Relaxed surfaces of Pd6Te (R-3m)

Miller indices refer to the conventional cell with roughly a = 4.5 Å, c = 19.4 Å. A slab's termination, or an adsorbate's site, needn't be the most stable one. Unless it was free, the lattice is the bulk crystal's, which may come from another functional.

A (0001) slab with CO added as an adsorbate (1 C, 1 O, 48 Pd and 8 Te atoms), relaxed in RPBE with the first 30 atoms held:
58
Lattice="4.5636 7.9043 0 -4.5636 7.9043 0 0 0 27.2833" pbc="T T F"
Te 0 0.006 6.205
Te 0 7.911 6.205
Pd -2.282 6.605 6.858
Pd 2.282 6.605 6.858
Pd 0 2.622 6.952
Pd 0 10.527 6.952
Pd -2.282 9.228 7.74
Pd 2.282 9.228 7.74
Pd 0 5.294 7.756
Pd 0 13.198 7.756
Pd -2.282 11.853 8.555
Pd 2.282 11.853 8.555
Pd 0 0.017 8.766
Pd 0 7.922 8.766
Pd 0 2.635 9.655
Pd -2.282 6.587 9.655
Pd 2.282 6.587 9.655
Pd 0 10.539 9.655
Pd 0 5.27 10.452
Pd -2.282 9.222 10.452
Pd 2.282 9.222 10.452
Pd 0 13.174 10.452
Pd 0 0 11.507
Pd -2.282 3.952 11.507
Pd 2.282 3.952 11.507
Pd 0 7.904 11.507
Te 0 2.635 12.392
Te -2.282 6.587 12.392
Te 2.282 6.587 12.392
Te 0 10.539 12.392
Pd -2.278 9.223 13.238
Pd 2.279 9.24 13.238
Pd 0.032 5.253 13.282
Pd -0.03 13.164 13.284
Pd 4.529 7.916 14.349
Pd -2.284 4.007 14.357
Pd 0.035 7.898 14.355
Pd -2.277 11.791 14.423
Pd -2.289 6.648 15.046
Pd -0.058 2.663 15.098
Pd 2.288 6.476 15.084
Pd 0.06 10.549 15.093
Pd 2.288 9.067 16.026
Pd -2.287 9.357 16.02
Pd -0.073 5.276 16.178
Pd 0.071 13.156 16.183
Pd -4.463 7.844 17.04
Pd -0.101 7.869 17.048
Pd 2.29 11.677 17.037
Pd 2.27 4.116 17.181
Pd -2.28 6.381 17.759
Pd 0.103 2.539 17.898
Pd 2.278 6.78 17.869
Pd -0.109 10.477 17.893
Te -2.276 8.927 18.568
Te 2.269 9.435 18.599
C 2.269 5.08 18.928
O 2.266 4.86 20.085

A (0001) slab with CO added as an adsorbate (1 C, 1 O, 48 Pd and 8 Te atoms), relaxed in RPBE with the first 30 atoms held:
58
Lattice="4.5636 7.9043 0 -4.5636 7.9043 0 0 0 27.2833" pbc="T T F"
Te 0 0.006 6.205
Te 0 7.911 6.205
Pd -2.282 6.605 6.858
Pd 2.282 6.605 6.858
Pd 0 2.622 6.952
Pd 0 10.527 6.952
Pd -2.282 9.228 7.74
Pd 2.282 9.228 7.74
Pd 0 5.294 7.756
Pd 0 13.198 7.756
Pd -2.282 11.853 8.555
Pd 2.282 11.853 8.555
Pd 0 0.017 8.766
Pd 0 7.922 8.766
Pd 0 2.635 9.655
Pd -2.282 6.587 9.655
Pd 2.282 6.587 9.655
Pd 0 10.539 9.655
Pd 0 5.27 10.452
Pd -2.282 9.222 10.452
Pd 2.282 9.222 10.452
Pd 0 13.174 10.452
Pd 0 0 11.507
Pd -2.282 3.952 11.507
Pd 2.282 3.952 11.507
Pd 0 7.904 11.507
Te 0 2.635 12.392
Te -2.282 6.587 12.392
Te 2.282 6.587 12.392
Te 0 10.539 12.392
Pd -2.27 9.23 13.221
Pd 2.265 9.209 13.223
Pd -0.004 5.276 13.334
Pd 0.008 13.184 13.291
Pd 0.003 0.049 14.333
Pd -0.026 7.923 14.388
Pd 2.264 11.811 14.356
Pd -2.258 11.872 14.361
Pd -2.302 6.512 15.05
Pd 0.032 2.727 15.101
Pd 2.271 6.596 15.067
Pd -0.023 10.565 15.139
Pd -2.309 9.141 15.986
Pd 2.315 9.304 15.991
Pd -0.03 13.159 16.224
Pd 0.041 5.355 16.448
Pd 4.525 7.847 17.001
Pd -2.29 11.742 17.046
Pd -2.248 4.009 17.101
Pd 0.092 8.033 17.108
Pd 2.339 6.496 17.784
Pd -2.253 6.73 17.776
Pd -0.047 2.467 17.91
Pd 0.078 10.649 17.962
C -1.02 5.179 18.287
Te 2.233 9.063 18.565
Te -2.207 9.379 18.561
O -0.605 5.002 19.398

A (0001) slab with O added as an adsorbate (1 O, 48 Pd and 8 Te atoms), relaxed in r2SCAN with the first 30 atoms held:
57
Lattice="4.4863 7.7705 0 -4.4863 7.7705 0 0 0 27.0495" pbc="T T F"
Te 0 0.005 6.188
Te 0 7.775 6.188
Pd 0 2.584 6.943
Pd -2.243 6.479 6.857
Pd 2.243 6.479 6.857
Pd 0 10.354 6.943
Pd 0 5.195 7.723
Pd -2.243 9.075 7.702
Pd 2.243 9.075 7.702
Pd 0 12.966 7.723
Pd -2.243 11.651 8.501
Pd 2.243 11.651 8.501
Pd 0 0.016 8.715
Pd 0 7.787 8.715
Pd 0 2.59 9.587
Pd -2.243 6.475 9.587
Pd 2.243 6.475 9.587
Pd 0 10.361 9.587
Pd 0 5.18 10.372
Pd -2.243 9.066 10.372
Pd 2.243 9.066 10.372
Pd 0 12.951 10.372
Pd 0 0 11.398
Pd -2.243 3.885 11.398
Pd 2.243 3.885 11.398
Pd 0 7.771 11.398
Te 0 2.59 12.275
Te -2.243 6.475 12.275
Te 2.243 6.475 12.275
Te 0 10.361 12.275
Pd -2.279 9.077 13.092
Pd 2.263 9.061 13.094
Pd 0.023 5.194 13.194
Pd -0.003 12.941 13.152
Pd -2.22 3.851 14.172
Pd -0.034 7.882 14.168
Pd -2.229 11.649 14.235
Pd 4.465 7.739 14.253
Pd 0.03 2.578 14.94
Pd -2.232 6.424 14.898
Pd 2.138 6.479 14.875
Pd 0.006 10.464 15.04
Pd -2.201 8.984 15.807
Pd 2.236 9.059 15.817
Pd -0.134 13.068 15.996
Pd 0.024 5.131 16.056
Pd 0.038 7.681 16.81
Pd 1.938 11.631 16.803
Pd 0.004 0.078 16.944
Pd -2.259 11.509 16.892
Pd 2.275 6.352 17.533
Pd -2.239 6.507 17.631
Pd -0.241 2.679 17.747
O -1.047 4.775 17.784
Pd -0.081 10.159 17.773
Te -2.473 9.112 18.349
Te 2.167 8.823 18.371

A (0001) slab with O added as an adsorbate (1 O, 48 Pd and 8 Te atoms), relaxed in r2SCAN with the first 30 atoms held:
57
Lattice="4.4863 7.7705 0 -4.4863 7.7705 0 0 0 27.0495" pbc="T T F"
Te 0 0.005 6.188
Te 0 7.775 6.188
Pd 0 2.584 6.943
Pd -2.243 6.479 6.857
Pd 2.243 6.479 6.857
Pd 0 10.354 6.943
Pd 0 5.195 7.723
Pd -2.243 9.075 7.702
Pd 2.243 9.075 7.702
Pd 0 12.966 7.723
Pd -2.243 11.651 8.501
Pd 2.243 11.651 8.501
Pd 0 0.016 8.715
Pd 0 7.787 8.715
Pd 0 2.59 9.587
Pd -2.243 6.475 9.587
Pd 2.243 6.475 9.587
Pd 0 10.361 9.587
Pd 0 5.18 10.372
Pd -2.243 9.066 10.372
Pd 2.243 9.066 10.372
Pd 0 12.951 10.372
Pd 0 0 11.398
Pd -2.243 3.885 11.398
Pd 2.243 3.885 11.398
Pd 0 7.771 11.398
Te 0 2.59 12.275
Te -2.243 6.475 12.275
Te 2.243 6.475 12.275
Te 0 10.361 12.275
Pd 0.038 5.17 13.148
Pd -2.243 9.088 13.117
Pd 2.243 9.074 13.12
Pd -0.038 12.941 13.148
Pd -2.243 3.942 14.192
Pd 0.028 7.778 14.198
Pd 4.458 7.778 14.198
Pd -2.243 11.611 14.304
Pd -0.054 2.614 14.917
Pd 2.243 6.406 14.946
Pd -2.243 6.538 14.878
Pd 0.054 10.384 14.917
Pd -2.243 9.184 15.845
Pd 2.243 8.963 15.873
Pd -0.071 5.19 15.975
Pd 0.071 12.961 15.975
Pd -4.408 7.744 16.844
Pd -0.078 7.744 16.844
Pd 2.243 11.551 16.831
Pd 2.243 4.123 16.952
Pd -2.243 6.332 17.527
Pd 0.13 2.572 17.644
Pd -0.13 10.342 17.644
Pd 2.243 6.809 17.686
Te -2.243 8.833 18.372
Te 2.243 9.426 18.416
O 2.243 5.13 18.577

A (0001) slab with CO added as an adsorbate (1 C, 1 O, 48 Pd and 8 Te atoms), relaxed in r2SCAN with the first 30 atoms held:
58
Lattice="4.4863 7.7705 0 -4.4863 7.7705 0 0 0 27.0495" pbc="T T F"
Te 0 0.005 6.188
Te 0 7.775 6.188
Pd 0 2.584 6.943
Pd -2.243 6.479 6.857
Pd 2.243 6.479 6.857
Pd 0 10.354 6.943
Pd 0 5.195 7.723
Pd -2.243 9.075 7.702
Pd 2.243 9.075 7.702
Pd 0 12.966 7.723
Pd -2.243 11.651 8.501
Pd 2.243 11.651 8.501
Pd 0 0.016 8.715
Pd 0 7.787 8.715
Pd 0 2.59 9.587
Pd -2.243 6.475 9.587
Pd 2.243 6.475 9.587
Pd 0 10.361 9.587
Pd 0 5.18 10.372
Pd -2.243 9.066 10.372
Pd 2.243 9.066 10.372
Pd 0 12.951 10.372
Pd 0 0 11.398
Pd -2.243 3.885 11.398
Pd 2.243 3.885 11.398
Pd 0 7.771 11.398
Te 0 2.59 12.275
Te -2.243 6.475 12.275
Te 2.243 6.475 12.275
Te 0 10.361 12.275
Pd -2.243 9.066 13.107
Pd 2.244 9.076 13.111
Pd 0.027 5.173 13.16
Pd -0.026 12.944 13.159
Pd -2.242 3.933 14.201
Pd 0.031 7.781 14.203
Pd 4.456 7.779 14.204
Pd -2.243 11.594 14.246
Pd -0.052 2.616 14.933
Pd 2.243 6.369 14.916
Pd -2.242 6.528 14.88
Pd 0.054 10.389 14.934
Pd 2.243 8.924 15.841
Pd -2.241 9.188 15.831
Pd -0.067 5.183 16.01
Pd 0.069 12.958 16.01
Pd 2.243 11.494 16.835
Pd 2.247 4.035 16.935
Pd -4.392 7.735 16.855
Pd -0.09 7.73 16.854
Pd -2.241 6.282 17.534
Pd 2.246 6.662 17.637
Pd 0.108 2.541 17.667
Pd -0.105 10.304 17.667
Te -2.244 8.788 18.354
Te 2.247 9.282 18.381
C 2.249 4.97 18.672
O 2.25 4.734 19.811

A (0001) slab with CO added as an adsorbate (1 C, 1 O, 48 Pd and 8 Te atoms), relaxed in r2SCAN with the first 30 atoms held:
58
Lattice="4.4863 7.7705 0 -4.4863 7.7705 0 0 0 27.0495" pbc="T T F"
Te 0 0.005 6.188
Te 0 7.775 6.188
Pd 0 2.584 6.943
Pd -2.243 6.479 6.857
Pd 2.243 6.479 6.857
Pd 0 10.354 6.943
Pd 0 5.195 7.723
Pd -2.243 9.075 7.702
Pd 2.243 9.075 7.702
Pd 0 12.966 7.723
Pd -2.243 11.651 8.501
Pd 2.243 11.651 8.501
Pd 0 0.016 8.715
Pd 0 7.787 8.715
Pd 0 2.59 9.587
Pd -2.243 6.475 9.587
Pd 2.243 6.475 9.587
Pd 0 10.361 9.587
Pd 0 5.18 10.372
Pd -2.243 9.066 10.372
Pd 2.243 9.066 10.372
Pd 0 12.951 10.372
Pd 0 0 11.398
Pd -2.243 3.885 11.398
Pd 2.243 3.885 11.398
Pd 0 7.771 11.398
Te 0 2.59 12.275
Te -2.243 6.475 12.275
Te 2.243 6.475 12.275
Te 0 10.361 12.275
Pd -2.22 9.07 13.095
Pd 2.23 9.051 13.096
Pd 0.002 5.188 13.198
Pd 0.008 12.961 13.17
Pd 0.024 0.055 14.178
Pd -0.008 7.782 14.248
Pd 2.231 11.609 14.184
Pd -2.224 11.668 14.206
Pd 0.029 2.678 14.945
Pd -2.248 6.397 14.889
Pd 2.272 6.483 14.895
Pd -0.02 10.387 14.964
Pd -2.268 8.985 15.804
Pd 2.273 9.13 15.808
Pd -0.003 12.934 16.054
Pd 0.079 5.275 16.192
Pd -2.23 11.543 16.844
Pd -0.026 15.481 16.808
Pd -2.167 3.928 16.864
Pd 0.084 7.888 16.932
Pd 2.309 6.372 17.557
Pd -2.219 6.587 17.565
Pd -0.015 2.424 17.699
Pd 0.116 10.488 17.716
C -0.92 5.091 18.006
Te -2.119 9.206 18.346
Te 2.218 8.899 18.353
O -0.466 4.882 19.082

A (0001) slab with OH added as an adsorbate (1 H, 1 O, 48 Pd and 8 Te atoms), relaxed in r2SCAN with the first 30 atoms held:
58
Lattice="4.4863 7.7705 0 -4.4863 7.7705 0 0 0 27.0495" pbc="T T F"
Te 0 0.005 6.188
Te 0 7.775 6.188
Pd 0 2.584 6.943
Pd -2.243 6.479 6.857
Pd 2.243 6.479 6.857
Pd 0 10.354 6.943
Pd 0 5.195 7.723
Pd -2.243 9.075 7.702
Pd 2.243 9.075 7.702
Pd 0 12.966 7.723
Pd -2.243 11.651 8.501
Pd 2.243 11.651 8.501
Pd 0 0.016 8.715
Pd 0 7.787 8.715
Pd 0 2.59 9.587
Pd -2.243 6.475 9.587
Pd 2.243 6.475 9.587
Pd 0 10.361 9.587
Pd 0 5.18 10.372
Pd -2.243 9.066 10.372
Pd 2.243 9.066 10.372
Pd 0 12.951 10.372
Pd 0 0 11.398
Pd -2.243 3.885 11.398
Pd 2.243 3.885 11.398
Pd 0 7.771 11.398
Te 0 2.59 12.275
Te -2.243 6.475 12.275
Te 2.243 6.475 12.275
Te 0 10.361 12.275
Pd -2.248 9.073 13.113
Pd 2.243 9.085 13.104
Pd -0.04 5.174 13.153
Pd 0.041 12.94 13.15
Pd 2.242 3.949 14.19
Pd -4.463 7.775 14.194
Pd -0.035 7.785 14.188
Pd 2.253 11.608 14.307
Pd 0.069 2.609 14.921
Pd 2.232 6.545 14.88
Pd -0.061 10.393 14.916
Pd -2.247 6.391 14.959
Pd 2.244 9.193 15.82
Pd -2.239 8.936 15.863
Pd 0.072 5.177 15.985
Pd -0.093 12.967 15.977
Pd 0.095 7.729 16.824
Pd 4.385 7.75 16.838
Pd -2.247 11.527 16.831
Pd -2.277 4.126 16.912
Pd 2.239 6.305 17.539
Pd -0.144 2.579 17.642
Pd 0.108 10.312 17.637
Pd -2.248 6.837 17.707
Te 2.235 8.812 18.342
Te -2.268 9.388 18.402
O -2.37 5.047 18.788
H 1.202 12.715 19.083

A (0001) slab (48 Pd and 8 Te atoms), relaxed in r2SCAN with the first 30 atoms held:
56
Lattice="4.4863 7.7705 0 -4.4863 7.7705 0 0 0 27.0495" pbc="T T F"
Te 0 0.005 6.188
Te 0 7.775 6.188
Pd 0 2.584 6.943
Pd -2.243 6.479 6.857
Pd 2.243 6.479 6.857
Pd 0 10.354 6.943
Pd 0 5.195 7.723
Pd -2.243 9.075 7.702
Pd 2.243 9.075 7.702
Pd 0 12.966 7.723
Pd -2.243 11.651 8.501
Pd 2.243 11.651 8.501
Pd 0 0.016 8.715
Pd 0 7.787 8.715
Pd 0 2.59 9.587
Pd -2.243 6.475 9.587
Pd 2.243 6.475 9.587
Pd 0 10.361 9.587
Pd 0 5.18 10.372
Pd -2.243 9.066 10.372
Pd 2.243 9.066 10.372
Pd 0 12.951 10.372
Pd 0 0 11.398
Pd -2.243 3.885 11.398
Pd 2.243 3.885 11.398
Pd 0 7.771 11.398
Te 0 2.59 12.275
Te -2.243 6.475 12.275
Te 2.243 6.475 12.275
Te 0 10.361 12.275
Pd -2.241 9.065 13.08
Pd 2.241 9.053 13.091
Pd 0.004 5.198 13.181
Pd -0.004 12.97 13.18
Pd 0.01 0.041 14.216
Pd 2.244 3.887 14.199
Pd -0.009 7.804 14.221
Pd 2.242 11.637 14.174
Pd -2.245 6.429 14.904
Pd 2.246 6.472 14.891
Pd 0.005 2.667 14.952
Pd -0.006 10.43 14.951
Pd -2.248 9.035 15.778
Pd 2.245 9.087 15.797
Pd 0.021 5.236 16.093
Pd -0.021 12.996 16.089
Pd -2.237 3.924 16.801
Pd -2.247 11.6 16.838
Pd 0.015 7.814 16.885
Pd 4.468 7.799 16.876
Pd 2.242 6.442 17.546
Pd -2.245 6.529 17.56
Pd -0.047 2.617 17.69
Pd 0.05 10.411 17.691
Te 2.238 9.006 18.331
Te -2.236 9.132 18.306

A (0001) slab with N added as an adsorbate (1 N, 48 Pd and 8 Te atoms), relaxed in RPBE with the first 42 atoms held:
57
Lattice="4.5636 7.9043 0 -4.5636 7.9043 0 0 0 27.2833" pbc="T T F"
Te 0 0.006 6.205
Te 0 7.911 6.205
Pd -2.282 6.605 6.858
Pd 2.282 6.605 6.858
Pd 0 2.622 6.952
Pd 0 10.527 6.952
Pd -2.282 9.228 7.74
Pd 2.282 9.228 7.74
Pd 0 5.294 7.756
Pd 0 13.198 7.756
Pd -2.282 11.853 8.555
Pd 2.282 11.853 8.555
Pd 0 0.017 8.766
Pd 0 7.922 8.766
Pd 0 2.635 9.655
Pd -2.282 6.587 9.655
Pd 2.282 6.587 9.655
Pd 0 10.539 9.655
Pd 0 5.27 10.452
Pd -2.282 9.222 10.452
Pd 2.282 9.222 10.452
Pd 0 13.174 10.452
Pd 0 0 11.507
Pd -2.282 3.952 11.507
Pd 2.282 3.952 11.507
Pd 0 7.904 11.507
Te 0 2.635 12.392
Te -2.282 6.587 12.392
Te 2.282 6.587 12.392
Te 0 10.539 12.392
Pd 0 5.27 13.276
Pd -2.282 9.222 13.276
Pd 2.282 9.222 13.276
Pd 0 13.174 13.276
Pd 0 0 14.331
Pd -2.282 3.952 14.331
Pd 2.282 3.952 14.331
Pd 0 7.904 14.331
Pd 0 2.635 15.128
Pd -2.282 6.587 15.128
Pd 2.282 6.587 15.128
Pd 0 10.539 15.128
Pd 2.35 9.147 16.018
Pd -2.266 9.234 16.039
Pd -0.082 5.333 16.164
Pd 0.024 13.126 16.274
Pd 2.033 3.95 16.994
Pd -4.463 7.843 17.041
Pd 2.305 11.722 17.048
Pd 0.075 8.016 17.156
Pd -2.168 6.453 17.813
Pd 2.399 6.538 17.927
N -1.049 12.742 17.854
Pd -0.022 2.471 17.983
Pd -0.248 10.761 18.031
Te -2.309 8.966 18.613
Te 2.081 9.335 18.58

A (0001) slab with N added as an adsorbate (1 N, 48 Pd and 8 Te atoms), relaxed in RPBE with the first 42 atoms held:
57
Lattice="4.5636 7.9043 0 -4.5636 7.9043 0 0 0 27.2833" pbc="T T F"
Te 0 0.006 6.205
Te 0 7.911 6.205
Pd -2.282 6.605 6.858
Pd 2.282 6.605 6.858
Pd 0 2.622 6.952
Pd 0 10.527 6.952
Pd -2.282 9.228 7.74
Pd 2.282 9.228 7.74
Pd 0 5.294 7.756
Pd 0 13.198 7.756
Pd -2.282 11.853 8.555
Pd 2.282 11.853 8.555
Pd 0 0.017 8.766
Pd 0 7.922 8.766
Pd 0 2.635 9.655
Pd -2.282 6.587 9.655
Pd 2.282 6.587 9.655
Pd 0 10.539 9.655
Pd 0 5.27 10.452
Pd -2.282 9.222 10.452
Pd 2.282 9.222 10.452
Pd 0 13.174 10.452
Pd 0 0 11.507
Pd -2.282 3.952 11.507
Pd 2.282 3.952 11.507
Pd 0 7.904 11.507
Te 0 2.635 12.392
Te -2.282 6.587 12.392
Te 2.282 6.587 12.392
Te 0 10.539 12.392
Pd 0 5.27 13.276
Pd -2.282 9.222 13.276
Pd 2.282 9.222 13.276
Pd 0 13.174 13.276
Pd 0 0 14.331
Pd -2.282 3.952 14.331
Pd 2.282 3.952 14.331
Pd 0 7.904 14.331
Pd 0 2.635 15.128
Pd -2.282 6.587 15.128
Pd 2.282 6.587 15.128
Pd 0 10.539 15.128
Pd -2.309 9.174 16.047
Pd 2.309 9.174 16.047
Pd 0 5.59 16.158
Pd 0 13.048 16.241
N 0 3.809 16.856
Pd 0 15.607 17.005
Pd -2.085 3.901 17.1
Pd 2.085 3.901 17.1
Pd 0 8.092 17.14
Pd -2.276 6.605 17.849
Pd 2.276 6.605 17.849
Pd 0 10.747 17.922
Pd 0 2.228 18.112
Te -2.102 9.154 18.654
Te 2.102 9.154 18.654

A (0001) slab (48 Pd and 8 Te atoms), relaxed in RPBE with the first 42 atoms held:
56
Lattice="4.5636 7.9043 0 -4.5636 7.9043 0 0 0 27.2833" pbc="T T F"
Te 0 0.006 6.205
Te 0 7.911 6.205
Pd -2.282 6.605 6.858
Pd 2.282 6.605 6.858
Pd 0 2.622 6.952
Pd 0 10.527 6.952
Pd -2.282 9.228 7.74
Pd 2.282 9.228 7.74
Pd 0 5.294 7.756
Pd 0 13.198 7.756
Pd -2.282 11.853 8.555
Pd 2.282 11.853 8.555
Pd 0 0.017 8.766
Pd 0 7.922 8.766
Pd 0 2.635 9.655
Pd -2.282 6.587 9.655
Pd 2.282 6.587 9.655
Pd 0 10.539 9.655
Pd 0 5.27 10.452
Pd -2.282 9.222 10.452
Pd 2.282 9.222 10.452
Pd 0 13.174 10.452
Pd 0 0 11.507
Pd -2.282 3.952 11.507
Pd 2.282 3.952 11.507
Pd 0 7.904 11.507
Te 0 2.635 12.392
Te -2.282 6.587 12.392
Te 2.282 6.587 12.392
Te 0 10.539 12.392
Pd 0 5.27 13.276
Pd -2.282 9.222 13.276
Pd 2.282 9.222 13.276
Pd 0 13.174 13.276
Pd 0 0 14.331
Pd -2.282 3.952 14.331
Pd 2.282 3.952 14.331
Pd 0 7.904 14.331
Pd 0 2.635 15.128
Pd -2.282 6.587 15.128
Pd 2.282 6.587 15.128
Pd 0 10.539 15.128
Pd -2.283 9.219 16.021
Pd 2.282 9.197 16.015
Pd -0.007 5.282 16.237
Pd 0.01 13.185 16.236
Pd 2.283 3.959 17.02
Pd -4.554 7.904 17.046
Pd -0.01 7.907 17.044
Pd 2.285 11.816 17.032
Pd -2.281 6.582 17.83
Pd 2.28 6.635 17.834
Pd 0.029 2.623 17.927
Pd -0.023 10.531 17.928
Te -2.277 9.188 18.583
Te 2.284 9.268 18.573

A (0001) slab with C added as an adsorbate (1 C, 48 Pd and 8 Te atoms), relaxed in r2SCAN with the first 30 atoms held:
57
Lattice="4.4863 7.7705 0 -4.4863 7.7705 0 0 0 27.0495" pbc="T T F"
Te 0 0.005 6.188
Te 0 7.775 6.188
Pd 0 2.584 6.943
Pd -2.243 6.479 6.857
Pd 2.243 6.479 6.857
Pd 0 10.354 6.943
Pd 0 5.195 7.723
Pd -2.243 9.075 7.702
Pd 2.243 9.075 7.702
Pd 0 12.966 7.723
Pd -2.243 11.651 8.501
Pd 2.243 11.651 8.501
Pd 0 0.016 8.715
Pd 0 7.787 8.715
Pd 0 2.59 9.587
Pd -2.243 6.475 9.587
Pd 2.243 6.475 9.587
Pd 0 10.361 9.587
Pd 0 5.18 10.372
Pd -2.243 9.066 10.372
Pd 2.243 9.066 10.372
Pd 0 12.951 10.372
Pd 0 0 11.398
Pd -2.243 3.885 11.398
Pd 2.243 3.885 11.398
Pd 0 7.771 11.398
Te 0 2.59 12.275
Te -2.243 6.475 12.275
Te 2.243 6.475 12.275
Te 0 10.361 12.275
Pd -2.173 9.085 13.128
Pd 2.181 9.105 13.11
Pd -0.009 5.168 13.158
Pd 0.004 12.968 13.201
Pd -0.013 0.243 14.139
Pd -2.217 11.656 14.235
Pd 0.016 7.764 14.272
Pd 2.205 11.684 14.28
Pd -2.37 6.533 14.863
Pd 2.369 6.474 14.883
Pd 0.004 10.347 14.975
Pd -0.008 2.762 15.151
Pd 2.272 9.029 15.842
Pd -2.267 9.086 15.883
Pd -0.03 5.538 15.96
Pd 0.017 12.817 16.115
C 0.001 3.85 16.827
Pd 0.012 15.404 16.751
Pd -2.037 3.809 17.023
Pd 2.029 3.94 16.952
Pd -0.012 7.967 17.004
Pd -2.277 6.44 17.522
Pd 2.258 6.545 17.552
Pd -0.09 10.575 17.728
Pd 0.048 2.22 17.954
Te 2.05 9.069 18.42
Te -2.076 8.889 18.463

A (0001) slab with C added as an adsorbate (1 C, 48 Pd and 8 Te atoms), relaxed in r2SCAN with the first 30 atoms held:
57
Lattice="4.4863 7.7705 0 -4.4863 7.7705 0 0 0 27.0495" pbc="T T F"
Te 0 0.005 6.188
Te 0 7.775 6.188
Pd 0 2.584 6.943
Pd -2.243 6.479 6.857
Pd 2.243 6.479 6.857
Pd 0 10.354 6.943
Pd 0 5.195 7.723
Pd -2.243 9.075 7.702
Pd 2.243 9.075 7.702
Pd 0 12.966 7.723
Pd -2.243 11.651 8.501
Pd 2.243 11.651 8.501
Pd 0 0.016 8.715
Pd 0 7.787 8.715
Pd 0 2.59 9.587
Pd -2.243 6.475 9.587
Pd 2.243 6.475 9.587
Pd 0 10.361 9.587
Pd 0 5.18 10.372
Pd -2.243 9.066 10.372
Pd 2.243 9.066 10.372
Pd 0 12.951 10.372
Pd 0 0 11.398
Pd -2.243 3.885 11.398
Pd 2.243 3.885 11.398
Pd 0 7.771 11.398
Te 0 2.59 12.275
Te -2.243 6.475 12.275
Te 2.243 6.475 12.275
Te 0 10.361 12.275
Pd -2.283 9.036 13.109
Pd 2.285 9.089 13.114
Pd 0.002 5.189 13.17
Pd -0.007 12.95 13.152
Pd -2.239 3.937 14.235
Pd 0.056 7.87 14.17
Pd -2.262 11.569 14.159
Pd 4.455 7.728 14.318
Pd -0.068 2.553 14.945
Pd 2.205 6.361 14.907
Pd -2.153 6.555 14.855
Pd 0.049 10.455 15.012
Pd -2.228 9.12 15.848
Pd 2.172 8.919 15.852
Pd -0.088 5.096 16.029
Pd 0.15 13.107 15.972
Pd -0.086 7.658 16.812
Pd -1.885 11.692 16.776
Pd 2.181 11.479 16.891
Pd -0.019 0.176 17.056
C 1.087 4.808 17.505
Pd -2.295 6.322 17.514
Pd 2.149 6.453 17.671
Pd 0.321 2.939 17.806
Pd 0.005 10.106 17.794
Te -2.248 8.794 18.402
Te 2.493 9.257 18.388

A (0001) slab with CO2H added as an adsorbate (1 C, 1 H, 2 O, 48 Pd and 8 Te atoms), relaxed in r2SCAN with the first 30 atoms held:
60
Lattice="4.4863 7.7705 0 -4.4863 7.7705 0 0 0 27.0495" pbc="T T F"
Te 0 0.005 6.188
Te 0 7.775 6.188
Pd 0 2.584 6.943
Pd -2.243 6.479 6.857
Pd 2.243 6.479 6.857
Pd 0 10.354 6.943
Pd 0 5.195 7.723
Pd -2.243 9.075 7.702
Pd 2.243 9.075 7.702
Pd 0 12.966 7.723
Pd -2.243 11.651 8.501
Pd 2.243 11.651 8.501
Pd 0 0.016 8.715
Pd 0 7.787 8.715
Pd 0 2.59 9.587
Pd -2.243 6.475 9.587
Pd 2.243 6.475 9.587
Pd 0 10.361 9.587
Pd 0 5.18 10.372
Pd -2.243 9.066 10.372
Pd 2.243 9.066 10.372
Pd 0 12.951 10.372
Pd 0 0 11.398
Pd -2.243 3.885 11.398
Pd 2.243 3.885 11.398
Pd 0 7.771 11.398
Te 0 2.59 12.275
Te -2.243 6.475 12.275
Te 2.243 6.475 12.275
Te 0 10.361 12.275
Pd -2.223 9.055 13.099
Pd 2.214 9.074 13.101
Pd -0.003 12.964 13.148
Pd 0.013 5.18 13.175
Pd -0.035 0.069 14.178
Pd -2.26 3.914 14.209
Pd -2.189 11.594 14.187
Pd 0.011 7.771 14.262
Pd -0.019 2.696 14.946
Pd 2.247 6.38 14.903
Pd -2.29 6.516 14.876
Pd 0.055 10.362 15.009
Pd 2.307 8.954 15.815
Pd -2.26 9.163 15.82
Pd 0.026 12.934 15.996
Pd -0.095 5.297 16.05
Pd 2.107 4.01 16.841
Pd -4.394 7.697 16.817
Pd 2.216 11.512 16.85
Pd -0.04 7.899 16.962
Pd -2.216 6.313 17.531
Pd 2.288 6.599 17.593
Pd 0.021 2.469 17.673
Pd -0.226 10.512 17.823
Te -2.288 8.794 18.348
Te 2.082 9.243 18.336
C 2.317 4.815 18.743
H 0.453 5.134 18.934
O -1.118 12.227 19.275
O 1.188 4.851 19.508

A (0001) slab with CO2H added as an adsorbate (1 C, 1 H, 2 O, 48 Pd and 8 Te atoms), relaxed in r2SCAN with the first 30 atoms held:
60
Lattice="4.4863 7.7705 0 -4.4863 7.7705 0 0 0 27.0495" pbc="T T F"
Te 0 0.005 6.188
Te 0 7.775 6.188
Pd 0 2.584 6.943
Pd -2.243 6.479 6.857
Pd 2.243 6.479 6.857
Pd 0 10.354 6.943
Pd 0 5.195 7.723
Pd -2.243 9.075 7.702
Pd 2.243 9.075 7.702
Pd 0 12.966 7.723
Pd -2.243 11.651 8.501
Pd 2.243 11.651 8.501
Pd 0 0.016 8.715
Pd 0 7.787 8.715
Pd 0 2.59 9.587
Pd -2.243 6.475 9.587
Pd 2.243 6.475 9.587
Pd 0 10.361 9.587
Pd 0 5.18 10.372
Pd -2.243 9.066 10.372
Pd 2.243 9.066 10.372
Pd 0 12.951 10.372
Pd 0 0 11.398
Pd -2.243 3.885 11.398
Pd 2.243 3.885 11.398
Pd 0 7.771 11.398
Te 0 2.59 12.275
Te -2.243 6.475 12.275
Te 2.243 6.475 12.275
Te 0 10.361 12.275
Pd 0.03 5.17 13.147
Pd -2.242 9.084 13.097
Pd 2.23 9.083 13.095
Pd -0.024 12.948 13.176
Pd -2.221 3.923 14.204
Pd 0.014 7.774 14.207
Pd 4.448 7.819 14.173
Pd -2.246 11.615 14.274
Pd 2.245 6.4 14.94
Pd -2.283 6.532 14.868
Pd 0.057 10.399 14.915
Pd -0.035 2.634 15.013
Pd 2.246 8.949 15.82
Pd -2.217 9.167 15.809
Pd -0.103 5.231 15.975
Pd 0.043 12.964 16.039
Pd -4.397 7.807 16.798
Pd 2.252 11.504 16.84
Pd 2.156 4.055 16.864
Pd -0.071 7.766 16.868
Pd -2.267 6.305 17.517
Pd -0.148 10.393 17.637
Pd 2.301 6.736 17.658
Pd 0.078 2.5 17.834
Te -2.21 8.792 18.329
Te 2.133 9.255 18.353
O 2.03 4.903 18.928
O 0.083 3.929 19.516
C 1.013 4.733 19.676
H 0.982 5.37 20.575
